Relaxed structures: I4/mmm Cs2HgO2(101) on F-43m GaAs(100)

3 cells of Cs2HgO2(101) on 6 of GaAs(100), with [1-1-1] along [01-1]; the film is strained by +1.3% and −5.0% in the plane and +2.3% along its normal. The learned potential PET-MAD placed the film on the substrate, for up to three pairs of terminations. DFT then relaxed up to 6 Å on each side of the interface, with the rest of the substrate held and the rest of the film rigid, and the same atoms of each slab alone.

The interface (48 As, 30 Cs, 48 Ga, 15 Hg and 30 O atoms), relaxed in r2SCAN+rVV10:
171
Lattice="0 7.9899 0 -11.9848 -3.9949 0 0 0 57.6" pbc="T T F"
Ga -7.989 -0.001 7.267
Ga -3.994 3.994 7.267
Ga 0.001 7.989 7.267
As -7.993 -2.287 7.362
As -3.998 1.708 7.362
As -7.996 2.286 7.362
As -0.006 2.286 7.362
As -0.003 5.703 7.362
As -4.001 6.281 7.362
Ga -9.991 -2 8.87
Ga -5.997 -1.999 8.869
Ga -9.992 1.996 8.869
Ga -5.996 1.995 8.87
Ga -2.002 1.996 8.869
Ga -2.001 5.99 8.87
As -9.986 -0.004 10.316
As -5.995 -0.003 10.317
As -1.996 -0.004 10.316
As -9.99 3.992 10.317
As -5.991 3.991 10.316
As -2 3.992 10.317
Ga -7.99 0 11.725
Ga -3.995 0 11.725
Ga 0 0 11.725
Ga -7.99 3.995 11.725
Ga -3.995 3.995 11.725
Ga 0 3.995 11.725
As -7.99 -1.998 13.137
As -7.99 1.998 13.137
As -3.995 1.998 13.137
As 0 1.998 13.137
As -3.995 5.992 13.137
As 0 5.992 13.137
Ga -9.987 -1.998 14.55
Ga -5.992 -1.997 14.55
Ga -9.987 1.997 14.55
Ga -5.992 1.998 14.55
Ga -1.997 1.998 14.55
Ga -1.997 5.992 14.55
As -9.987 0 15.962
As -5.992 0 15.962
As -1.997 0 15.962
As -9.987 3.995 15.962
As -5.992 3.995 15.962
As -1.997 3.995 15.962
Ga -7.99 0 17.374
Ga -3.995 0 17.374
Ga 0 0 17.374
Ga -7.99 3.995 17.374
Ga -3.995 3.995 17.374
Ga 0 3.995 17.374
As -7.99 -1.998 18.787
As -7.99 1.998 18.787
As -3.995 1.998 18.787
As 0 1.998 18.787
As -3.995 5.992 18.787
As 0 5.992 18.787
Ga -9.987 -1.998 20.199
Ga -5.992 -1.997 20.199
Ga -9.987 1.997 20.199
Ga -5.992 1.998 20.199
Ga -1.997 1.998 20.199
Ga -1.997 5.992 20.199
As -9.987 0 21.612
As -5.992 0 21.612
As -1.997 0 21.612
As -9.987 3.995 21.612
As -5.992 3.995 21.612
As -1.997 3.995 21.612
Ga -11.982 -3.986 23.034
Ga -7.984 0.004 23.026
Ga -3.99 0.012 23.005
Ga -7.989 3.988 23.034
Ga -3.995 3.996 23.028
Ga -0.014 3.995 23.024
As -3.99 1.989 24.421
As -0.053 2.011 24.449
As -3.975 6.016 24.4
As -0.022 5.99 24.434
As -7.978 -1.995 24.454
As -7.952 1.987 24.467
Ga -10.032 -1.942 25.84
Ga -9.999 1.961 25.836
Ga -5.914 -1.899 25.864
Ga -5.909 1.905 25.92
Ga -2.058 1.934 25.919
Ga -2.026 6.082 25.879
Ga -7.925 4.095 27.043
As -10.203 3.997 27.291
As -5.659 4.026 27.333
As -2.303 4.036 27.34
As -9.713 0.006 27.432
As -6.241 -0.029 27.424
As -1.816 -0.006 27.43
Ga -0.024 4.07 27.52
Ga -4.038 -0.307 28.331
O -4.032 -0.456 30.16
Cs -3.625 2.536 30.319
Cs -11.708 -3.147 30.42
Cs -7.814 3.266 30.43
Hg -4.754 5.91 31.097
O -0.361 6.335 31.574
O -8.141 0.879 31.773
Hg -0.854 4.472 31.817
Hg -8.718 -0.977 31.869
O -5.285 4.318 32.09
O -9.299 -2.844 32.168
O -1.419 2.606 32.207
Cs -2.123 -0.037 33.148
Cs -5.951 1.528 33.28
Cs -10.04 2.594 33.291
Cs -11.183 -1.725 34.508
Cs -7.163 5.007 34.5
Cs -3.147 3.696 34.58
O -3.977 0.998 35.435
O -7.896 2.327 35.474
O -0.046 7.673 35.45
Hg -4.398 -0.834 36.001
Hg -8.393 0.498 36.001
Hg -0.403 5.824 36.001
O -8.802 -1.354 36.583
O -0.812 3.973 36.583
O -4.807 5.305 36.583
Cs -1.648 1.319 37.431
Cs -5.643 2.651 37.431
Cs -9.637 3.983 37.431
Cs -6.816 -1.787 38.841
Cs -10.811 -0.455 38.841
Cs -2.821 4.872 38.841
O -11.643 -3.11 39.692
O -3.653 2.217 39.692
O -7.648 3.549 39.692
Hg -4.07 0.367 40.273
Hg -8.065 1.699 40.273
Hg -0.075 7.026 40.273
O -4.479 -1.484 40.855
O -8.474 -0.152 40.855
O -0.484 5.174 40.855
Cs -9.31 -2.806 41.703
Cs -1.32 2.521 41.703
Cs -5.315 3.852 41.703
Cs -6.488 -0.585 43.113
Cs -10.483 0.746 43.113
Cs -2.493 6.073 43.113
O -11.316 -1.908 43.964
O -3.326 3.418 43.964
O -7.321 4.75 43.964
Hg -11.732 -3.758 44.545
Hg -3.743 1.569 44.545
Hg -7.738 2.9 44.545
O -4.152 -0.283 45.126
O -8.146 1.049 45.126
O -0.157 6.376 45.126
Cs -8.937 -1.57 46.067
Cs -0.947 3.757 46.067
Cs -4.942 5.089 46.067
Cs -2.082 -0.613 47.367
Cs -6.077 0.719 47.367
Cs -10.072 2.051 47.367
O -6.829 -1.885 48.601
O -10.824 -0.554 48.601
O -2.834 4.773 48.601
Hg -11.307 -2.449 48.94
Hg -3.317 2.878 48.94
Hg -7.312 4.21 48.94
O -3.777 1.002 49.187
O -7.772 2.334 49.187
O -11.767 3.665 49.187
Cs -4.452 -1.426 50.299
Cs -8.447 -0.094 50.299
Cs -0.457 5.232 50.299

The strained slab of I4/mmm Cs2HgO2(101) alone (30 Cs, 15 Hg and 30 O atoms), relaxed in r2SCAN+rVV10:
75
Lattice="0 7.9899 0 -11.9848 -3.9949 0 0 0 33.6" pbc="T T F"
Cs -11.625 -3.126 6.86
Cs -3.633 2.195 6.863
Cs -7.629 3.527 6.859
O -4.318 -0.248 7.914
O -8.311 1.083 7.912
O -0.323 6.413 7.907
Hg -8.774 -0.791 8.185
Hg -0.785 4.539 8.184
Hg -4.78 5.868 8.186
O -9.257 -2.687 8.524
O -1.267 2.644 8.527
O -5.262 3.972 8.524
Cs -2.018 0.022 9.733
Cs -6.015 1.355 9.734
Cs -10.011 2.685 9.732
Cs -11.152 -1.676 11.028
Cs -3.161 3.648 11.027
Cs -7.157 4.979 11.028
O -3.959 1.014 11.983
O -7.955 2.346 11.983
O -11.949 3.677 11.983
Hg -4.383 -0.829 12.513
Hg -8.379 0.503 12.513
Hg -0.389 5.83 12.513
O -8.787 -1.348 13.095
O -0.797 3.978 13.095
O -4.792 5.31 13.095
Cs -1.633 1.325 13.943
Cs -5.628 2.656 13.943
Cs -9.623 3.988 13.943
Cs -6.801 -1.781 15.353
Cs -10.796 -0.45 15.353
Cs -2.807 4.877 15.353
O -11.629 -3.104 16.204
O -3.639 2.222 16.204
O -7.634 3.554 16.204
Hg -4.056 0.373 16.785
Hg -8.051 1.704 16.785
Hg -0.061 7.031 16.785
O -4.465 -1.479 17.367
O -8.46 -0.147 17.367
O -0.47 5.18 17.367
Cs -9.296 -2.801 18.215
Cs -1.306 2.526 18.215
Cs -5.301 3.858 18.215
Cs -6.474 -0.58 19.625
Cs -10.469 0.752 19.625
Cs -2.479 6.078 19.625
O -11.301 -1.903 20.476
O -3.311 3.424 20.476
O -7.306 4.755 20.476
Hg -11.718 -3.753 21.057
Hg -3.728 1.574 21.057
Hg -7.723 2.905 21.057
O -4.137 -0.277 21.639
O -8.132 1.054 21.639
O -0.142 6.381 21.639
Cs -8.922 -1.564 22.579
Cs -0.932 3.762 22.579
Cs -4.927 5.094 22.579
Cs -2.067 -0.608 23.879
Cs -6.062 0.724 23.879
Cs -10.057 2.056 23.879
O -6.814 -1.88 25.113
O -10.809 -0.549 25.113
O -2.819 4.778 25.113
Hg -11.292 -2.443 25.452
Hg -3.302 2.883 25.452
Hg -7.297 4.215 25.452
O -3.762 1.007 25.699
O -7.757 2.339 25.699
O -11.752 3.67 25.699
Cs -4.437 -1.421 26.811
Cs -8.432 -0.089 26.811
Cs -0.442 5.238 26.811

The interface (48 As, 30 Cs, 48 Ga, 15 Hg and 30 O atoms), relaxed in r2SCAN+rVV10:
171
Lattice="0 7.9899 0 -11.9848 -3.9949 0 0 0 60.48" pbc="T T F"
As -7.987 -2.018 7.296
As -11.982 1.977 7.296
As -3.993 1.977 7.296
Ga -9.488 -2.001 9.081
Ga -6.496 -2.001 9.088
Ga -10.491 1.994 9.088
Ga -5.493 1.994 9.081
Ga -2.501 1.994 9.088
Ga -1.498 5.989 9.081
As -9.986 -0.004 10.409
As -5.993 -0.001 10.407
As -1.997 -0.004 10.409
As -9.988 3.994 10.407
As -5.992 3.991 10.409
As -1.998 3.994 10.407
Ga -7.99 0.022 11.841
Ga -3.996 -0.021 11.84
Ga 0 0.022 11.841
Ga -7.991 3.974 11.84
Ga -3.995 4.017 11.841
Ga -0.001 3.974 11.84
As -7.99 -1.998 13.255
As -7.99 1.998 13.255
As -3.995 1.998 13.255
As 0 1.998 13.255
As -3.995 5.992 13.255
As 0 5.992 13.255
Ga -9.987 -1.998 14.668
Ga -5.992 -1.997 14.668
Ga -9.987 1.997 14.668
Ga -5.992 1.998 14.668
Ga -1.997 1.998 14.668
Ga -1.997 5.992 14.668
As -9.987 0 16.08
As -5.992 0 16.08
As -1.997 0 16.08
As -9.987 3.995 16.08
As -5.992 3.995 16.08
As -1.997 3.995 16.08
Ga -7.99 0 17.493
Ga -3.995 0 17.493
Ga 0 0 17.493
Ga -7.99 3.995 17.493
Ga -3.995 3.995 17.493
Ga 0 3.995 17.493
As -7.99 -1.998 18.905
As -7.99 1.998 18.905
As -3.995 1.998 18.905
As 0 1.998 18.905
As -3.995 5.992 18.905
As 0 5.992 18.905
Ga -9.987 -1.998 20.317
Ga -5.992 -1.997 20.317
Ga -9.987 1.997 20.317
Ga -5.992 1.998 20.317
Ga -1.997 1.998 20.317
Ga -1.997 5.992 20.317
As -9.987 0 21.73
As -5.992 0 21.73
As -1.997 0 21.73
As -9.987 3.995 21.73
As -5.992 3.995 21.73
As -1.997 3.995 21.73
Ga -7.99 0 23.142
Ga -3.995 0 23.142
Ga 0 0 23.142
Ga -7.99 3.995 23.142
Ga -3.995 3.995 23.142
Ga 0 3.995 23.142
As -7.984 -1.997 24.549
As -3.998 1.996 24.544
As -0.006 5.995 24.545
As -7.974 1.999 24.559
As -0.016 1.997 24.562
As -4.003 5.995 24.589
Ga -9.978 -1.991 25.946
Ga -9.994 2.012 25.94
Ga -6.023 -2.002 26.013
Ga -5.966 1.995 25.982
Ga -2.03 1.99 25.977
Ga -1.978 6.003 25.991
As -9.975 0.017 27.349
As -5.988 0.012 27.447
As -2.024 0.008 27.446
As -9.987 4.004 27.361
As -5.99 3.974 27.443
As -2.027 3.991 27.411
Ga -11.963 -3.475 28.705
Ga -11.966 -0.45 28.668
Ga -8.02 0.505 28.742
Ga -8.028 3.472 28.73
Ga -4.011 -0.553 28.802
Ga -4 4.532 28.783
As -11.589 -1.934 30.419
As -8.411 1.989 30.499
As -3.987 5.974 30.63
Cs -2.125 1.827 33.141
Cs -5.992 3.279 33.132
Cs -9.991 4.39 33.172
O -2.801 -0.593 34.322
O -6.758 0.799 34.278
O -10.767 1.982 34.371
Hg -7.196 -1.08 34.544
Hg -11.21 0.099 34.566
Hg -3.224 5.519 34.589
O -11.681 -1.791 34.885
O -7.643 5.021 34.922
O -3.671 3.633 34.969
Cs -8.439 2.372 36.048
Cs -4.469 1.037 36.067
Cs -0.469 7.648 36.051
Cs -9.599 -2.048 37.323
Cs -1.606 3.274 37.332
Cs -5.61 4.627 37.339
O -2.42 0.652 38.32
O -6.42 1.984 38.319
O -10.404 3.314 38.319
Hg -6.836 0.136 38.823
Hg -10.831 1.468 38.823
Hg -2.842 6.794 38.823
O -7.245 -1.715 39.405
O -11.24 -0.384 39.405
O -3.251 4.943 39.405
Cs -0.091 0.958 40.254
Cs -4.086 2.289 40.254
Cs -8.081 3.621 40.254
Cs -9.254 -0.817 41.663
Cs -1.264 4.51 41.663
Cs -5.26 5.842 41.663
O -2.097 1.855 42.514
O -6.092 3.187 42.514
O -10.087 4.519 42.514
Hg -2.514 0.006 43.095
Hg -6.509 1.337 43.095
Hg -10.504 2.669 43.095
O -6.918 -0.514 43.677
O -10.913 0.818 43.677
O -2.923 6.144 43.677
Cs -11.748 -1.836 44.526
Cs -3.759 3.491 44.526
Cs -7.753 4.822 44.526
Cs -4.932 -0.947 45.935
Cs -8.927 0.385 45.935
Cs -0.937 5.711 45.935
O -9.759 -2.27 46.786
O -1.769 3.057 46.786
O -5.764 4.388 46.786
Hg -2.186 1.207 47.367
Hg -6.181 2.539 47.367
Hg -10.176 3.87 47.367
O -2.595 -0.644 47.949
O -6.59 0.687 47.949
O -10.585 2.019 47.949
Cs -7.38 -1.931 48.89
Cs -11.375 -0.6 48.89
Cs -3.385 4.727 48.89
Cs -4.52 0.357 50.19
Cs -8.515 1.689 50.19
Cs -0.525 7.015 50.19
O -9.267 -0.916 51.423
O -1.278 4.411 51.423
O -5.272 5.743 51.423
Hg -9.75 -2.811 51.763
Hg -1.76 2.516 51.763
Hg -5.755 3.848 51.763
O -2.22 0.64 52.01
O -6.215 1.972 52.01
O -10.21 3.303 52.01
Cs -6.89 -0.456 53.122
Cs -10.885 0.876 53.122
Cs -2.895 6.202 53.122
